Relaxed point defects in ZrCuGe2 (P4/nmm)

Each is one defect in a periodic cell, named by the atoms that it adds and removes. Nearby atoms may have rearranged, and its site needn't be the most stable one. Unless it was free, the lattice is the bulk crystal's, which may come from another functional.

One interstitial He atom (Cu4Ge8HeZr4), relaxed in r2SCAN with the lattice free:
17
Lattice="-3.8299 -3.8298 0.0022 -7.6569 -3.8298 -9.2584 -15.3138 -15.3191 -18.5168" pbc="T T T"
Ge -22.005 -20.069 -23.14
Ge -20.166 -18.233 -23.144
Cu -18.302 -16.239 -18.604
Cu -16.332 -14.266 -18.611
Ge -16.326 -16.239 -17.233
Zr -14.42 -14.328 -16.149
He -12.511 -12.409 -14.989
Ge -14.498 -12.409 -13.884
Ge -12.51 -10.416 -13.886
Zr -12.503 -12.409 -11.747
Ge -10.59 -10.495 -10.891
Cu -10.531 -8.58 -9.354
Cu -8.675 -6.723 -9.352
Ge -8.675 -8.58 -7.725
Zr -6.763 -6.662 -6.891
Zr -4.851 -4.75 -2.432
Ge -2.933 -2.835 -1.633
